Relaxed structures from a DFT study of these cases:
- a 2-atom Sn cluster on Co(0001)
- a single Sn adatom on Co(0001)
- a 3-atom Sn cluster on Co(0001)
- a 4-atom Sn cluster on Co(0001)

They can include metastable forms and reference structures, such as a clean host or a free molecule. Learned potentials proposed many of the starting structures, and made any amorphous part.

A slab (Co64Sn4, net moment 109.5 μB), relaxed in RPBE with the first 32 atoms held:
68
Lattice="10.0624 0 0 5.0312 8.7143 0 0 0 25.014" pbc="T T F"
Co 0 0 2.042
Co 2.516 0 2.042
Co 5.031 0 2.042
Co 7.547 0 2.042
Co 1.258 2.179 2.042
Co 3.773 2.179 2.042
Co 6.289 2.179 2.042
Co 8.804 2.179 2.042
Co 2.516 4.357 2.042
Co 5.031 4.357 2.042
Co 7.547 4.357 2.042
Co 10.062 4.357 2.042
Co 3.773 6.536 2.042
Co 6.289 6.536 2.042
Co 8.804 6.536 2.042
Co 11.32 6.536 2.042
Co 2.516 1.452 4.087
Co 5.031 1.452 4.087
Co 7.547 1.452 4.087
Co 10.062 1.452 4.087
Co 3.773 3.631 4.087
Co 6.289 3.631 4.087
Co 8.804 3.631 4.087
Co 11.32 3.631 4.087
Co 5.031 5.81 4.087
Co 7.547 5.81 4.087
Co 10.062 5.81 4.087
Co 12.578 5.81 4.087
Co 6.289 7.988 4.087
Co 8.804 7.988 4.087
Co 11.32 7.988 4.087
Co 13.836 7.988 4.087
Co 5.032 0.005 6.18
Co 10.063 0.004 6.185
Co 3.772 2.178 6.179
Co 6.292 2.179 6.179
Co 8.812 2.188 6.171
Co 11.314 2.188 6.17
Co 2.519 4.357 6.179
Co 5.032 4.365 6.173
Co 7.546 4.357 6.179
Co 10.063 4.359 6.197
Co 3.78 6.529 6.177
Co 6.284 6.529 6.178
Co 8.814 6.542 6.167
Co 11.313 6.542 6.167
Co 7.547 8.705 6.165
Co 12.58 8.705 6.165
Co 2.472 1.421 8.118
Co 7.59 1.421 8.119
Co 10.063 1.453 8.144
Co 7.584 5.837 8.123
Co 10.063 5.816 8.145
Co 12.543 5.837 8.123
Co 5.032 1.455 8.176
Co 3.78 3.629 8.176
Co 6.285 3.632 8.177
Co 8.791 3.626 8.17
Co 11.335 3.626 8.17
Co 5.031 5.796 8.177
Co 6.29 7.975 8.154
Co 8.804 8.003 8.152
Co 11.322 8.003 8.151
Co 13.835 7.976 8.152
Sn 3.47 2 10.422
Sn 6.589 2.017 10.42
Sn 3.473 5.208 10.423
Sn 6.591 5.224 10.424

A slab (Co64Sn4, net moment 109.6 μB), relaxed in RPBE with the first 32 atoms held:
68
Lattice="10.0624 0 0 5.0312 8.7143 0 0 0 25.014" pbc="T T F"
Co 0 0 2.042
Co 2.516 0 2.042
Co 5.031 0 2.042
Co 7.547 0 2.042
Co 1.258 2.179 2.042
Co 3.773 2.179 2.042
Co 6.289 2.179 2.042
Co 8.804 2.179 2.042
Co 2.516 4.357 2.042
Co 5.031 4.357 2.042
Co 7.547 4.357 2.042
Co 10.062 4.357 2.042
Co 3.773 6.536 2.042
Co 6.289 6.536 2.042
Co 8.804 6.536 2.042
Co 11.32 6.536 2.042
Co 2.516 1.452 4.087
Co 5.031 1.452 4.087
Co 7.547 1.452 4.087
Co 10.062 1.452 4.087
Co 3.773 3.631 4.087
Co 6.289 3.631 4.087
Co 8.804 3.631 4.087
Co 11.32 3.631 4.087
Co 5.031 5.81 4.087
Co 7.547 5.81 4.087
Co 10.062 5.81 4.087
Co 12.578 5.81 4.087
Co 6.289 7.988 4.087
Co 8.804 7.988 4.087
Co 11.32 7.988 4.087
Co 13.836 7.988 4.087
Co 3.774 2.181 6.138
Co 11.323 6.535 6.138
Co 2.516 0 6.174
Co 5.036 0.003 6.18
Co 7.549 0.007 6.188
Co 6.296 2.177 6.187
Co 8.798 2.175 6.202
Co 11.306 2.175 6.16
Co 10.053 4.347 6.16
Co 5.04 4.35 6.16
Co 7.546 4.361 6.183
Co 12.576 4.356 6.166
Co 6.295 6.539 6.182
Co 8.805 6.537 6.174
Co 13.834 6.546 6.16
Co 5.034 8.712 6.183
Co 2.517 1.502 8.103
Co 4.995 1.492 8.142
Co 3.774 3.631 8.125
Co 11.313 3.627 8.132
Co 4.991 5.786 8.11
Co 10.105 5.785 8.103
Co 12.579 5.81 8.125
Co 11.336 7.937 8.142
Co 7.524 1.439 8.186
Co 10.07 1.445 8.157
Co 6.287 3.644 8.165
Co 8.802 3.642 8.157
Co 7.553 5.809 8.192
Co 6.292 7.994 8.193
Co 8.819 7.997 8.208
Co 13.846 7.98 8.165
Sn 5.764 0.424 10.416
Sn 5.97 6.349 10.428
Sn 2.448 0.434 10.462
Sn 9.149 6.262 10.462

A slab (Co64Sn4, net moment 110.3 μB), relaxed in RPBE with the first 32 atoms held:
68
Lattice="10.0624 0 0 5.0312 8.7143 0 0 0 25.014" pbc="T T F"
Co 0 0 2.042
Co 2.516 0 2.042
Co 5.031 0 2.042
Co 7.547 0 2.042
Co 1.258 2.179 2.042
Co 3.773 2.179 2.042
Co 6.289 2.179 2.042
Co 8.804 2.179 2.042
Co 2.516 4.357 2.042
Co 5.031 4.357 2.042
Co 7.547 4.357 2.042
Co 10.062 4.357 2.042
Co 3.773 6.536 2.042
Co 6.289 6.536 2.042
Co 8.804 6.536 2.042
Co 11.32 6.536 2.042
Co 2.516 1.452 4.087
Co 5.031 1.452 4.087
Co 7.547 1.452 4.087
Co 10.062 1.452 4.087
Co 3.773 3.631 4.087
Co 6.289 3.631 4.087
Co 8.804 3.631 4.087
Co 11.32 3.631 4.087
Co 5.031 5.81 4.087
Co 7.547 5.81 4.087
Co 10.062 5.81 4.087
Co 12.578 5.81 4.087
Co 6.289 7.988 4.087
Co 8.804 7.988 4.087
Co 11.32 7.988 4.087
Co 13.836 7.988 4.087
Co 2.516 0 6.182
Co 5.032 0.001 6.182
Co 7.549 0.006 6.171
Co 10.061 0.007 6.172
Co 3.774 2.173 6.178
Co 6.296 2.178 6.172
Co 8.805 2.179 6.191
Co 11.315 2.177 6.171
Co 2.521 4.36 6.151
Co 5.027 4.36 6.151
Co 7.552 4.353 6.171
Co 10.058 4.353 6.172
Co 3.774 6.531 6.151
Co 6.294 6.539 6.178
Co 8.805 6.536 6.182
Co 11.316 6.539 6.178
Co 3.774 3.632 8.123
Co 6.249 3.655 8.102
Co 11.361 3.654 8.103
Co 5.031 5.809 8.123
Co 12.579 5.809 8.123
Co 13.836 7.942 8.102
Co 8.805 7.989 8.13
Co 7.542 1.447 8.19
Co 2.512 1.454 8.155
Co 5.037 1.454 8.155
Co 10.07 1.45 8.19
Co 8.803 3.639 8.19
Co 7.548 5.806 8.154
Co 10.061 5.805 8.156
Co 6.286 7.992 8.155
Co 11.323 7.991 8.154
Sn 8.817 0.258 10.378
Sn 7.135 3.126 10.377
Sn 10.461 3.147 10.378
Sn 8.803 2.179 12.658

A slab (Co64Sn4, net moment 110.2 μB), relaxed in RPBE with the first 32 atoms held:
68
Lattice="10.0624 0 0 5.0312 8.7143 0 0 0 25.014" pbc="T T F"
Co 0 0 2.042
Co 2.516 0 2.042
Co 5.031 0 2.042
Co 7.547 0 2.042
Co 1.258 2.179 2.042
Co 3.773 2.179 2.042
Co 6.289 2.179 2.042
Co 8.804 2.179 2.042
Co 2.516 4.357 2.042
Co 5.031 4.357 2.042
Co 7.547 4.357 2.042
Co 10.062 4.357 2.042
Co 3.773 6.536 2.042
Co 6.289 6.536 2.042
Co 8.804 6.536 2.042
Co 11.32 6.536 2.042
Co 2.516 1.452 4.087
Co 5.031 1.452 4.087
Co 7.547 1.452 4.087
Co 10.062 1.452 4.087
Co 3.773 3.631 4.087
Co 6.289 3.631 4.087
Co 8.804 3.631 4.087
Co 11.32 3.631 4.087
Co 5.031 5.81 4.087
Co 7.547 5.81 4.087
Co 10.062 5.81 4.087
Co 12.578 5.81 4.087
Co 6.289 7.988 4.087
Co 8.804 7.988 4.087
Co 11.32 7.988 4.087
Co 13.836 7.988 4.087
Co 0.004 0.008 6.155
Co 2.512 0.008 6.155
Co 5.034 0.002 6.177
Co 7.545 0.002 6.178
Co 1.258 2.179 6.187
Co 3.772 2.18 6.179
Co 6.289 2.176 6.176
Co 8.806 2.179 6.18
Co 2.516 4.357 6.187
Co 5.022 4.357 6.154
Co 7.556 4.357 6.153
Co 10.064 4.357 6.186
Co 3.769 6.529 6.155
Co 6.29 6.536 6.167
Co 8.81 6.529 6.154
Co 11.321 6.535 6.179
Co 3.785 3.624 8.15
Co 8.796 3.624 8.148
Co 11.321 3.631 8.14
Co 6.291 3.684 8.101
Co 5.028 5.808 8.12
Co 7.551 5.808 8.12
Co 10.065 5.822 8.148
Co 12.577 5.822 8.149
Co 6.289 7.992 8.12
Co 8.761 7.961 8.103
Co 13.879 7.963 8.105
Co 2.528 1.446 8.15
Co 10.051 1.447 8.15
Co 5.032 1.452 8.192
Co 7.545 1.455 8.193
Co 11.32 7.989 8.194
Sn 6.266 2.661 10.381
Sn 9.645 8.489 10.38
Sn 12.984 8.496 10.381
Sn 6.281 0.735 12.658

A slab (Co64Sn4, net moment 113.6 μB), relaxed in r2SCAN+rVV10 with the first 32 atoms held:
68
Lattice="9.8556 0 0 4.9278 8.5352 0 0 0 24.5" pbc="T T F"
Co 0 0 2
Co 2.464 0 2
Co 4.928 0 2
Co 7.392 0 2
Co 1.232 2.134 2
Co 3.695 2.134 2
Co 6.16 2.134 2
Co 8.623 2.134 2
Co 2.464 4.268 2
Co 4.928 4.268 2
Co 7.392 4.268 2
Co 9.855 4.268 2
Co 3.695 6.402 2
Co 6.16 6.402 2
Co 8.623 6.402 2
Co 11.087 6.402 2
Co 2.464 1.422 4.003
Co 4.928 1.422 4.003
Co 7.392 1.422 4.003
Co 9.855 1.422 4.003
Co 3.695 3.556 4.003
Co 6.16 3.556 4.003
Co 8.623 3.556 4.003
Co 11.087 3.556 4.003
Co 4.928 5.691 4.003
Co 7.392 5.691 4.003
Co 9.855 5.691 4.003
Co 12.32 5.691 4.003
Co 6.16 7.824 4.003
Co 8.623 7.824 4.003
Co 11.087 7.824 4.003
Co 13.552 7.824 4.003
Co 0.001 0.002 6.078
Co 4.928 0.008 6.074
Co 3.693 2.135 6.074
Co 6.163 2.136 6.074
Co 8.631 2.145 6.066
Co 11.081 2.145 6.065
Co 2.468 4.269 6.074
Co 4.928 4.275 6.074
Co 7.388 4.269 6.073
Co 9.856 4.268 6.093
Co 3.701 6.395 6.073
Co 6.155 6.395 6.073
Co 8.634 6.411 6.063
Co 11.078 6.411 6.064
Co 7.391 8.527 6.06
Co 12.321 8.528 6.06
Co 2.421 1.394 7.981
Co 4.929 1.428 8.038
Co 7.434 1.395 7.982
Co 9.856 1.423 7.999
Co 3.697 3.556 8.04
Co 6.16 3.559 8.04
Co 8.613 3.555 8.026
Co 11.099 3.555 8.026
Co 7.431 5.717 7.991
Co 9.856 5.699 8.004
Co 12.281 5.717 7.992
Co 6.163 7.808 8.009
Co 8.625 7.839 8.009
Co 11.087 7.839 8.008
Co 13.549 7.809 8.008
Co 4.928 5.675 8.05
Sn 3.403 1.96 10.25
Sn 6.451 1.973 10.249
Sn 3.404 5.104 10.254
Sn 6.453 5.116 10.255

A slab (Co64Sn4, net moment 114.9 μB), relaxed in r2SCAN+rVV10 with the first 32 atoms held:
68
Lattice="9.8556 0 0 4.9278 8.5352 0 0 0 24.5" pbc="T T F"
Co 0 0 2
Co 2.464 0 2
Co 4.928 0 2
Co 7.392 0 2
Co 1.232 2.134 2
Co 3.695 2.134 2
Co 6.16 2.134 2
Co 8.623 2.134 2
Co 2.464 4.268 2
Co 4.928 4.268 2
Co 7.392 4.268 2
Co 9.855 4.268 2
Co 3.695 6.402 2
Co 6.16 6.402 2
Co 8.623 6.402 2
Co 11.087 6.402 2
Co 2.464 1.422 4.003
Co 4.928 1.422 4.003
Co 7.392 1.422 4.003
Co 9.855 1.422 4.003
Co 3.695 3.556 4.003
Co 6.16 3.556 4.003
Co 8.623 3.556 4.003
Co 11.087 3.556 4.003
Co 4.928 5.691 4.003
Co 7.392 5.691 4.003
Co 9.855 5.691 4.003
Co 12.32 5.691 4.003
Co 6.16 7.824 4.003
Co 8.623 7.824 4.003
Co 11.087 7.824 4.003
Co 13.552 7.824 4.003
Co 2.47 4.271 6.048
Co 4.922 4.271 6.048
Co 3.696 6.395 6.048
Co 2.463 0.001 6.076
Co 4.929 0.001 6.076
Co 7.392 0.007 6.071
Co 9.856 0.007 6.072
Co 3.696 2.126 6.075
Co 6.167 2.131 6.072
Co 8.624 2.134 6.093
Co 11.082 2.131 6.071
Co 7.398 4.265 6.071
Co 9.85 4.264 6.072
Co 6.167 6.406 6.075
Co 8.624 6.401 6.076
Co 11.081 6.405 6.075
Co 2.461 1.427 8.012
Co 4.933 1.427 8.014
Co 3.696 3.559 7.984
Co 6.118 3.581 7.968
Co 11.13 3.581 7.968
Co 4.926 5.689 7.984
Co 7.39 5.685 8.012
Co 9.857 5.684 8.014
Co 12.321 5.689 7.984
Co 6.154 7.826 8.014
Co 8.624 7.824 7.987
Co 11.094 7.825 8.012
Co 13.551 7.775 7.968
Co 7.393 1.421 8.065
Co 9.857 1.424 8.065
Co 8.622 3.557 8.065
Sn 8.634 0.248 10.207
Sn 6.986 3.067 10.207
Sn 10.251 3.085 10.207
Sn 8.624 2.134 12.434
